Relaxed surfaces of Li2EuGeS4 (I-42m)

Miller indices refer to the conventional cell with roughly a = 6.5 Å, c = 7.7 Å. A slab's termination, or an adsorbate's site, needn't be the most stable one. Unless it was free, the lattice is the bulk crystal's, which may come from another functional.

A (100) slab (4 Eu, 4 Ge, 8 Li and 16 S atoms), relaxed in r2SCAN:
32
Lattice="6.5385 0 0 0 7.6907 0 0 0 27.8476" pbc="T T F"
S 1.053 2.307 7.647
S 5.486 5.383 7.647
Ge 0 3.845 8.798
Eu 0 0 9.149
Li 2.881 2.341 9.153
Li 3.658 5.35 9.153
S 5.095 2.708 10.153
S 1.443 4.983 10.153
S 1.923 1.235 11.055
S 4.616 6.456 11.055
Li 6.44 1.985 12.226
Li 0.098 5.706 12.226
Ge 3.269 0 12.313
Eu 3.269 3.845 12.348
S 4.525 1.295 13.599
S 2.013 6.396 13.599
S 1.256 2.551 14.249
S 5.282 5.14 14.249
Eu 0 0 15.5
Ge 0 3.845 15.535
Li 3.171 1.86 15.622
Li 3.368 5.831 15.622
S 5.192 2.611 16.793
S 1.346 5.08 16.793
S 1.826 1.137 17.695
S 4.712 6.553 17.695
Li 6.15 1.505 18.695
Eu 3.269 3.845 18.699
Li 0.388 6.186 18.695
Ge 3.269 0 19.05
S 4.322 1.538 20.201
S 2.216 6.153 20.201

A (101) slab (6 Eu, 6 Ge, 12 Li and 24 S atoms), relaxed in r2SCAN:
48
Lattice="6.5385 0 0 0 10.0945 0 0 0 30.4045" pbc="T T F"
Eu 6.528 0.081 8.235
S 1.051 2.739 8.218
S 4.675 7.977 8.329
Li 6.401 6.37 8.998
Li 2.882 1.938 9.606
Ge 6.523 2.975 10.133
Ge 3.356 7.953 10.117
S 2.045 9.79 10.13
S 5.248 4.742 10.154
S 1.926 6.285 10.3
S 5.16 1.208 10.425
Li 3.255 4.544 11.438
Li 0.025 9.424 11.552
S 1.433 2.968 11.845
S 4.589 8.066 11.985
Eu 0.046 5.88 12.667
Eu 3.318 0.756 12.795
S 4.605 3.615 13.365
S 1.338 8.656 13.427
Li 0.082 2.282 13.88
Li 3.32 7.304 13.954
S 2.019 5.518 15.01
S 5.312 0.5 15.055
Ge 3.334 3.739 15.169
Ge 0.065 8.791 15.234
S 2.043 1.935 15.348
S 5.288 7.012 15.393
Li 0.051 5.227 16.449
Li 3.351 0.153 16.523
S 4.607 3.874 16.975
S 1.335 8.915 17.038
Eu 0.048 1.68 17.608
Eu 3.315 6.651 17.736
S 1.32 4.464 18.417
S 4.702 9.563 18.558
Li 3.295 3.106 18.851
Li 6.524 7.987 18.966
S 1.89 1.227 19.978
S 5.195 6.245 20.102
S 1.979 7.789 20.249
S 5.314 2.741 20.273
Ge 0.087 4.577 20.286
Ge 3.254 9.555 20.27
Li 6.151 0.498 20.797
Li 3.132 6.161 21.405
S 1.406 4.554 22.073
Eu 3.259 2.356 22.168
S 4.321 9.792 22.185

A (110) slab (6 Eu, 6 Ge, 12 Li and 24 S atoms), relaxed in r2SCAN:
48
Lattice="7.6907 0 0 0 9.2468 0 0 0 29.3303" pbc="T T F"
Li 0.92 2.075 8.331
S 5.359 4.493 8.273
Li 4.765 6.699 8.331
S 1.514 9.117 8.273
S 6.637 1.829 9.875
S 2.792 6.452 9.875
S 2.514 2.908 9.991
Ge 3.988 4.576 9.987
S 6.359 7.532 9.991
Ge 0.143 9.199 9.987
Eu 3.824 0.184 10.169
Eu 7.67 4.808 10.169
S 5.158 4.576 11.896
S 1.313 9.199 11.896
Li 6.003 2.321 12.293
Li 1.908 2.355 12.343
Li 2.158 6.944 12.293
Li 5.753 6.979 12.343
S 5.182 0.075 12.841
S 1.337 4.699 12.841
Ge 3.916 0.065 14.665
S 2.61 1.854 14.665
S 6.564 2.819 14.665
Eu 3.93 4.602 14.665
Ge 0.071 4.688 14.665
S 6.456 6.477 14.665
S 2.719 7.442 14.665
Eu 0.084 9.225 14.665
S 5.182 0.075 16.489
S 1.337 4.699 16.489
Li 6.003 2.321 17.037
Li 1.908 2.355 16.987
Li 2.158 6.944 17.037
Li 5.753 6.979 16.987
S 5.158 4.576 17.434
S 1.313 9.199 17.434
Eu 3.824 0.184 19.161
Eu 7.67 4.808 19.161
S 2.514 2.908 19.339
Ge 3.988 4.576 19.344
S 6.359 7.532 19.339
Ge 0.143 9.199 19.344
S 6.637 1.829 19.455
S 2.792 6.452 19.455
Li 0.92 2.075 21
Li 4.765 6.699 21
S 5.359 4.493 21.057
S 1.514 9.117 21.057

A (001) slab (4 Eu, 4 Ge, 8 Li and 16 S atoms), relaxed in r2SCAN:
32
Lattice="6.5385 0 0 0 6.5385 0 0 0 30.8414" pbc="T T F"
Li 0 3.269 7.914
S 4.68 1.946 8.357
S 1.858 4.592 8.357
Ge 3.269 3.269 9.468
Eu 0 0 9.864
S 2.007 1.989 10.823
S 4.531 4.549 10.823
Li 3.269 0 11.459
Li 0 3.269 11.489
S 5.25 1.291 12.263
S 1.288 5.248 12.263
Ge 0 0 13.534
Eu 3.269 3.269 13.452
S 1.297 1.297 14.771
S 5.242 5.241 14.771
Li 3.269 0 15.418
Li 0 3.269 15.423
S 4.566 1.972 16.07
S 1.972 4.566 16.07
Ge 3.269 3.269 17.307
Eu 0 0 17.388
S 1.981 1.979 18.578
S 4.557 4.56 18.578
Li 3.269 0 19.353
Li 0 3.269 19.382
S 5.277 1.28 20.018
S 1.262 5.259 20.018
Eu 3.269 3.269 20.977
Ge 0 0 21.373
S 1.411 1.323 22.484
S 5.128 5.215 22.484
Li 3.269 0 22.928
